Relaxed surfaces of GaMn2Li2Te5 (P1)

Miller indices refer to the conventional cell with roughly a = 7.6 Å, b = 7.7 Å, c = 6.3 Å, alpha = 65.4°, beta = 65.5°, gamma = 80.7°. A slab's termination, or an adsorbate's site, needn't be the most stable one. Unless it was free, the lattice is the bulk crystal's, which may come from another functional.

A (011) slab (2 Ga, 4 Li, 4 Mn and 10 Te atoms, net moment 18 μB), relaxed in r2SCAN with the first 8 atoms held:
20
Lattice="7.6013 0 0 -1.3566 7.5305 0 0 0 24.1844" pbc="T T F"
Li 5.055 5.982 10.331
Te 0.054 5.159 10.514
Mn 0.032 2.6 11.317
Te 2.605 1.749 11.713
Li 1.336 6.606 12.471
Te 3.911 5.715 12.809
Ga 3.874 3.21 13.544
Te 6.371 2.322 13.722
Te 2.575 0.321 7.451
Li 6.294 6.78 7.958
Te 3.979 4.526 8.204
Ga 1.839 5.76 8.75
Mn 3.824 1.978 9.254
Te 6.366 1.111 9.491
Mn 4.989 7.271 14.718
Te -0.047 6.499 14.88
Li 0.283 3.874 15.38
Mn 3.103 0.48 16.035
Te 2.845 3.11 15.951
Te 3.755 6.675 16.977

A (011) slab (4 Ga, 8 Li, 8 Mn and 20 Te atoms, net moment 36 μB), relaxed in r2SCAN with the first 14 atoms held:
40
Lattice="7.6517 0 0 2.6954 14.9618 0 0 0 24.9428" pbc="T T F"
Li 5.097 6.736 11.089
Li 6.445 14.217 11.089
Te 3.825 4.323 11.273
Te 5.173 11.804 11.273
Mn 1.311 4.799 12.076
Mn 2.659 12.28 12.076
Te 7.67 2.417 12.471
Te 9.017 9.898 12.471
Li 5.023 2.804 13.23
Li 6.37 10.285 13.23
Te 3.689 0.429 13.567
Te 5.037 7.91 13.567
Ga 1.23 0.909 14.302
Ga 2.578 8.39 14.302
Te 2.978 4.554 7.296
Te 6.296 2.27 8.204
Te 7.529 10.19 8.191
Li 8.044 4.446 8.272
Li 6.942 12.924 8.597
Te 2.557 0.585 8.993
Te 3.739 8.083 9
Ga 3.875 2.874 9.061
Ga 5.346 9.962 9.467
Mn 7.751 0.972 9.976
Mn 8.933 8.675 9.995
Te 9.033 13.697 10.199
Te 7.705 6.285 10.255
Te 2.714 13.519 14.519
Te 1.112 6.071 14.575
Mn 7.716 13.577 14.915
Mn 7.434 3.589 15.027
Te 4.981 4.167 15.641
Mn 6.156 6.582 15.591
Te 6.412 11.523 15.857
Li 3.773 11.665 16.213
Li 2.449 4.333 16.371
Te 1.053 1.99 16.67
Te 2.581 9.29 16.758
Mn 7.585 9.433 16.954
Te 5.876 7.756 17.948

A (130) slab (5 Ga, 10 Li, 10 Mn and 25 Te atoms, net moment 45 μB), relaxed in r2SCAN with the first 20 atoms held:
50
Lattice="6.3187 0 0 -0.0661 21.9638 0 0 0 25.317" pbc="T T F"
Te 1.527 2.162 11.527
Ga 0.011 4.283 11.533
Te 1.498 6.483 11.472
Mn 6.215 8.693 11.533
Mn 0.016 13.069 11.521
Te 1.543 15.246 11.538
Li 0.002 17.513 11.501
Te 1.657 19.703 11.497
Li -0.052 21.848 11.496
Te 1.586 10.848 11.58
Li 3.214 2.111 13.7
Te 4.868 4.301 13.696
Li 3.16 6.446 13.695
Te 4.672 8.724 13.726
Ga 3.156 10.845 13.732
Te 4.643 13.045 13.671
Mn 3.041 15.254 13.732
Mn 3.161 19.631 13.72
Te 4.688 21.808 13.737
Te 4.731 17.41 13.779
Te 1.816 4.331 8.007
Te 4.977 17.993 9.056
Te 4.571 0.265 9.216
Te 5.079 4.259 9.218
Mn 3.072 2.448 9.407
Mn 3.174 6.159 9.4
Te 4.643 8.352 9.362
Li 3.492 10.782 9.612
Te 4.618 13.247 9.551
Li 3.523 15.792 9.681
Ga 3.622 19.904 9.885
Li 0.033 12.906 15.757
Te 1.629 1.879 15.917
Mn 0.095 4.157 15.929
Te 1.44 15.176 15.914
Te 1.5 19.44 15.892
Te 1.663 6.412 16.012
Te 1.889 10.914 16.018
Ga 6.191 17.307 16.012
Mn 6.177 21.606 15.968
Li 0.086 8.744 16.065
Mn 3.294 8.676 16.203
Ga 3.673 1.786 17.469
Li 3.536 19.415 17.718
Mn 3.685 6.149 17.786
Li 2.943 16.051 17.901
Te 4.968 3.876 18.277
Te 4.828 8.448 18.338
Te 4.808 21.72 18.332
Te 5.162 17.359 18.361

A (010) slab (2 Ga, 4 Li, 4 Mn and 10 Te atoms, net moment 18 μB), relaxed in r2SCAN with the first 8 atoms held:
20
Lattice="6.3187 0 0 -3.1736 6.9202 0 0 0 27.483" pbc="T T F"
Te 1.527 4.843 11.287
Li 0.015 2.674 11.982
Te 1.723 0.641 12.664
Li 3.214 5.485 13.364
Te 4.754 3.348 14.119
Mn 3.227 1.278 14.795
Te 1.623 6.111 15.557
Mn -0.066 4.053 16.197
Te 1.258 3.802 7.143
Mn 0.449 1.653 8.388
Te -1.486 6.176 8.496
Mn 2.988 4.219 9.116
Te 4.565 2.058 9.879
Ga -0.014 6.818 10.612
Te 1.516 1.907 16.826
Ga 3.107 6.813 17.67
Te -1.678 4.741 18.249
Li 3.522 2.312 18.655
Li 0.158 5.825 19.803
Te 5.251 0.666 19.889

A (021) slab (3 Ga, 6 Li, 6 Mn and 15 Te atoms, net moment 27 μB), relaxed in r2SCAN with the first 10 atoms held:
30
Lattice="7.6013 0 0 3.6303 11.0606 0 0 0 24.5939" pbc="T T F"
Te 5.015 4.33 10.77
Mn 2.499 5.17 10.957
Te 10.001 7.869 11.401
Ga 7.505 8.733 11.673
Te 3.911 0.221 12.237
Li 1.336 1.165 12.37
Te 8.85 3.873 12.995
Mn 6.276 4.809 13.058
Te 6.299 7.438 13.588
Li 3.698 8.248 13.824
Te 9.998 8.605 7.065
Te 3.796 1.361 7.496
Mn 7.896 9.851 7.927
Te 9.094 4.714 8.471
Ga 1.679 2.168 8.639
Li 6.588 5.604 9.025
Mn 3.613 9.216 9.334
Te 6.228 8.325 9.364
Te 7.596 0.803 9.984
Li 4.977 1.703 10.044
Mn 5.271 0.764 14.449
Te 3.821 10.942 14.571
Te 5.006 3.427 14.999
Ga 2.457 4.46 15.334
Li 8.014 8.123 15.67
Mn 2.204 0.891 16
Te 2.799 6.877 16.022
Li 6.655 1.87 16.756
Te 8.091 10.781 16.77
Te 1.521 3.046 17.349

A (101) slab (2 Ga, 4 Li, 4 Mn and 10 Te atoms, net moment 18 μB), relaxed in r2SCAN with the first 8 atoms held:
20
Lattice="7.6132 0 0 -1.3857 7.5447 0 0 0 24.0549" pbc="T T F"
Li 2.398 5.611 10.389
Te -0.187 6.504 10.573
Mn 1.215 1.51 11.316
Te 6.238 2.324 11.602
Li 6.156 4.965 12.453
Te 3.595 5.864 12.846
Mn 4.933 0.91 13.548
Te 2.382 1.827 13.773
Te 6.023 3.699 7.442
Li 0.811 4.854 8.227
Te 3.321 7.223 8.272
Mn 5.461 5.837 8.907
Ga 4.966 2.112 9.246
Te 2.475 3.011 9.497
Ga 2.377 4.37 14.613
Te -0.128 5.105 14.892
Li 1.001 0.202 15.49
Te 6.035 0.902 15.982
Mn 5.726 3.511 16.088
Te 3.577 4.748 16.905

A (100) slab (4 Ga, 8 Li, 8 Mn and 20 Te atoms, net moment 36 μB), relaxed in r2SCAN with the first 16 atoms held:
40
Lattice="6.3187 0 0 -0.0466 13.9591 0 0 0 28.1198" pbc="T T F"
Te 4.822 5.004 11.339
Te 1.639 11.984 11.339
Mn 0.007 2.88 11.997
Mn 3.143 9.859 11.997
Te 4.634 0.839 12.676
Te 1.451 7.818 12.676
Li 3.113 5.706 13.367
Li 6.249 12.685 13.367
Te 1.534 3.574 14.06
Te 4.67 10.554 14.06
Mn 3.032 1.504 14.784
Mn 6.168 8.483 14.784
Te 4.625 6.42 15.529
Te 1.443 13.4 15.529
Li -0.007 4.35 16.19
Li 3.129 11.329 16.19
Te 2.334 10.946 7.19
Te 1.32 6.471 8.431
Mn 2.718 8.714 8.37
Te 4.508 13.321 8.464
Li 0.18 11.189 8.908
Li 2.874 4.526 9.529
Te 1.501 2.008 9.791
Te 4.835 9.173 9.968
Mn 6.169 13.896 10.442
Ga 3.142 0.08 10.542
Ga -0.017 7.028 10.601
Te 4.75 2.157 16.774
Te 1.572 9.123 16.841
Ga 0.006 0.113 17.537
Ga 3.144 7.073 17.591
Te 1.693 4.985 18.306
Te 4.735 12.13 18.428
Mn 5.824 9.657 18.477
Mn 3.109 2.807 18.792
Te 1.268 1.069 19.656
Te 4.435 7.781 19.746
Li 5.654 5.27 19.756
Li 3.849 0.063 20.195
Te 4.879 2.631 20.686

A (3-10) slab (5 Ga, 10 Li, 10 Mn and 25 Te atoms, net moment 45 μB), relaxed in r2SCAN with the first 10 atoms held:
50
Lattice="6.3187 0 0 -0.0556 21.9914 0 0 0 23.1634" pbc="T T F"
Te 1.577 0.034 11.532
Te 1.525 8.873 11.537
Li 3.104 11.114 11.55
Li 3.167 2.313 11.607
Te 1.48 4.487 11.631
Mn 3.023 6.679 11.573
Te 1.442 13.337 11.559
Mn 3.134 15.488 11.556
Te 1.63 17.711 11.601
Ga 3.091 19.874 11.556
Te 1.13 0.369 6.916
Te 1.593 4.588 6.891
Te 1.461 8.776 6.962
Te 1.352 13.332 7.12
Te 2.079 17.905 7.218
Li 2.938 20.482 7.353
Li 2.87 11.074 7.509
Ga 2.695 6.707 7.745
Mn 2.664 2.317 7.797
Mn 2.722 15.491 7.756
Li 0.054 4.502 9.222
Mn 6.263 0.091 9.294
Mn 0.059 8.93 9.284
Ga -0.023 13.247 9.329
Li 0.176 17.806 9.252
Te 4.746 2.317 9.388
Te 4.683 6.701 9.383
Te 4.804 11.119 9.386
Te 4.832 15.489 9.409
Te 4.617 19.885 9.398
Te 4.774 6.677 13.666
Te 4.704 15.58 13.749
Te 4.732 19.943 13.659
Mn 0.083 0.172 13.827
Te 4.796 2.326 13.795
Ga 6.304 4.463 13.798
Te 4.632 11.073 13.8
Mn 6.184 13.332 13.833
Li 0.063 8.923 13.932
Li 0.185 17.66 13.952
Mn 2.689 6.693 15.339
Ga 2.642 11.046 15.389
Mn 2.74 19.979 15.437
Li 2.859 2.494 15.697
Li 3.12 15.04 15.851
Te 2.122 17.572 15.961
Te 1.482 0.122 16.09
Te 1.2 4.637 16.094
Te 1.316 13.09 16.132
Te 1.586 8.92 16.288

A (201) slab (3 Ga, 6 Li, 6 Mn and 15 Te atoms, net moment 27 μB), relaxed in r2SCAN with the first 10 atoms held:
30
Lattice="7.6709 0 0 -3.674 11.0462 0 0 0 22.4901" pbc="T T F"
Te -2.515 8.978 10.742
Te 1.367 2.38 10.778
Te 5.124 4.508 10.81
Te 1.381 6.797 10.765
Te 5.118 0.249 10.89
Mn 3.887 6.736 11.645
Mn 0.004 0.217 11.707
Ga 3.87 2.398 11.689
Li 0.037 4.62 11.749
Li 0.097 9.04 11.678
Te 2.241 0.067 7.026
Te 2.722 8.712 7.02
Te -1.079 6.983 7.107
Te 2.557 4.392 7.255
Te 6.344 2.093 7.681
Li 5.274 4.681 7.929
Mn 1.399 6.638 8.045
Ga -2.547 8.955 8.02
Li 1.179 10.816 8.034
Mn 1.203 2.282 8.057
Li 2.645 9.072 13.214
Mn 2.535 4.781 13.417
Li 6.362 2.525 13.893
Mn 2.372 0.124 14.095
Te 3.685 2.491 14.347
Ga -1.188 6.89 14.286
Te 7.457 0.163 14.441
Te 3.922 6.921 14.456
Te 0.098 4.719 14.598
Te 0.198 8.995 14.56

A (1-11) slab (3 Ga, 6 Li, 6 Mn and 15 Te atoms, net moment 27 μB), relaxed in r2SCAN with the first 10 atoms held:
30
Lattice="7.6132 0 0 3.5935 11.083 0 0 0 24.6511" pbc="T T F"
Te 7.497 9.765 10.757
Ga 9.959 8.926 10.936
Te 2.382 6.311 11.445
Mn 4.933 5.399 11.686
Te 4.98 2.789 12.313
Li 7.541 1.811 12.399
Te 3.604 10.169 12.918
Mn 6.194 9.316 13.057
Te 6.178 6.722 13.628
Li 8.763 5.85 13.894
Te 2.603 5.606 7.153
Te 4.862 1.847 7.52
Ga 4.62 4.315 7.97
Te 3.407 9.408 8.601
Mn 7.1 0.984 8.686
Li 5.916 8.466 8.998
Te 6.295 5.765 9.302
Mn 8.919 4.886 9.36
Te 1.26 2.312 10.094
Li 3.827 1.389 10.151
Ga 3.737 2.224 14.505
Te 1.247 3.123 14.453
Te 7.446 10.684 15.066
Mn 10.062 9.824 15.368
Te 2.606 7.265 15.689
Li 4.862 5.797 15.834
Mn 7.081 2.079 16.149
Te 4.73 3.211 16.755
Li 2.641 1.168 17.033
Te 3.783 10.987 17.39

A (-111) slab (3 Ga, 6 Li, 6 Mn and 15 Te atoms, net moment 27 μB), relaxed in r2SCAN with the first 10 atoms held:
30
Lattice="7.6517 0 0 -3.7143 11.0431 0 0 0 22.5257" pbc="T T F"
Te 1.353 6.509 10.752
Te 1.379 11 10.802
Te 1.217 1.992 10.881
Te 5.197 4.262 10.881
Te -2.436 8.719 10.861
Li 2.551 4.235 11.732
Mn -1.161 6.538 11.685
Ga 6.41 2.057 11.756
Li 2.625 8.711 11.756
Mn -1.176 10.875 11.774
Te -0.135 4.783 7.009
Te 3.781 6.385 7.058
Te 0.359 8.887 7.121
Te 3.806 2.184 7.374
Te -3.635 10.958 7.688
Li 1.083 2.505 8.031
Li -2.31 8.513 8.025
Mn 5.194 0.051 8.082
Mn 5.132 4.353 8.102
Ga 1.377 6.654 8.068
Mn 3.725 6.494 13.169
Li 3.868 10.711 13.469
Mn 3.847 2.071 14.02
Li 0.12 4.314 14.299
Ga 0.083 8.639 14.305
Te 6.474 1.957 14.382
Te 2.748 4.399 14.537
Te -1.39 6.559 14.483
Te 2.593 8.583 14.564
Te -1.246 10.828 14.578

A (10-2) slab (5 Ga, 10 Li, 10 Mn and 25 Te atoms, net moment 45 μB), relaxed in r2SCAN with the first 10 atoms held:
50
Lattice="7.6709 0 0 2.5566 18.0106 0 0 0 23.2737" pbc="T T F"
Te 1.288 0.83 11.61
Ga 1.377 3.485 11.641
Te 6.545 4.396 11.64
Mn 6.444 7.132 11.562
Te 3.938 8.011 11.638
Te 6.434 15.171 11.558
Mn 3.936 10.67 11.669
Te 9.05 11.487 11.716
Li 9.018 14.231 11.654
Li 6.457 17.904 11.656
Te 3.812 8.012 6.903
Te 8.993 11.565 6.91
Te 6.028 4.484 6.999
Te 6.259 14.933 7.123
Te 1.59 1.155 7.411
Li 0.908 3.78 7.479
Li 6.36 17.61 7.496
Mn 3.58 10.531 7.739
Ga 5.916 6.902 7.781
Mn 8.661 14.005 7.794
Mn 0.149 0.063 9.269
Li 2.641 7.09 9.302
Te 7.661 7.987 9.297
Li 7.808 10.747 9.279
Te 5.263 0.795 9.411
Mn 5.258 3.477 9.405
Ga 5.165 14.37 9.408
Te 2.671 15.322 9.426
Te 2.669 4.269 9.503
Te 5.196 11.704 9.511
Te 2.674 4.376 13.736
Te 7.857 7.999 13.724
Mn 5.234 14.263 13.801
Te 2.713 15.136 13.791
Te 5.262 0.784 13.892
Ga 7.872 10.7 13.939
Te 5.296 11.515 13.852
Mn 2.676 17.787 13.892
Li 2.854 7.151 14.016
Li 5.313 3.551 14.083
Ga 6.182 17.543 15.371
Mn 1.076 3.195 15.471
Mn 6.413 6.766 15.597
Li 8.833 13.951 15.659
Li 3.621 10.81 15.954
Te 4.371 8.2 16.06
Te 6.375 15.126 16.098
Te 1.409 0.6 16.184
Te 8.68 11.332 16.264
Te 6.574 4.303 16.45

A (032) slab (5 Ga, 10 Li, 10 Mn and 25 Te atoms, net moment 45 μB), relaxed in r2SCAN with the first 10 atoms held:
50
Lattice="7.6013 0 0 2.2737 18.0278 0 0 0 23.3268" pbc="T T F"
Mn 6.276 7.182 11.606
Te 6.299 9.864 11.596
Te 8.644 17.039 11.594
Te 3.911 2.523 11.726
Li 1.336 3.474 11.667
Te 1.248 6.252 11.733
Li 3.698 10.705 11.664
Te 3.658 13.446 11.688
Mn 8.744 14.307 11.702
Ga 6.148 17.941 11.686
Te 3.742 2.756 6.846
Te 8.765 17.334 6.909
Te 1.32 6.146 7.139
Te 6.393 10.035 7.122
Li 8.396 14.685 7.238
Te 3.164 13.374 7.343
Li 6.453 7.32 7.542
Mn 4.217 0.303 7.764
Ga 1.6 3.7 7.815
Mn 4.033 11.015 7.761
Li 4.942 3.496 9.287
Mn 2.267 17.96 9.267
Mn 2.454 7.04 9.403
Te 2.368 9.768 9.43
Ga 7.466 10.709 9.402
Li 4.838 14.275 9.367
Te 7.571 2.655 9.461
Te 4.984 6.213 9.496
Te 7.54 13.344 9.483
Te 4.875 17.084 9.504
Te 5.004 6.176 13.824
Te 2.377 9.733 13.825
Te 4.832 17.07 13.777
Te 7.536 2.59 13.893
Ga 2.513 7.117 13.922
Mn 4.896 14.381 13.869
Mn 4.99 3.412 14.015
Te 7.477 13.365 13.97
Li 9.777 17.853 14.046
Li 7.362 10.532 14.093
Mn 1.61 3.807 15.486
Mn 3.923 10.95 15.556
Ga 9.058 14.641 15.566
Li 6.426 17.645 15.878
Li 6.532 6.926 15.968
Te 3.67 2.343 16.062
Te 1.556 6.333 16.215
Te 5.896 9.51 16.197
Te 3.703 13.527 16.22
Te 8.901 16.914 16.52
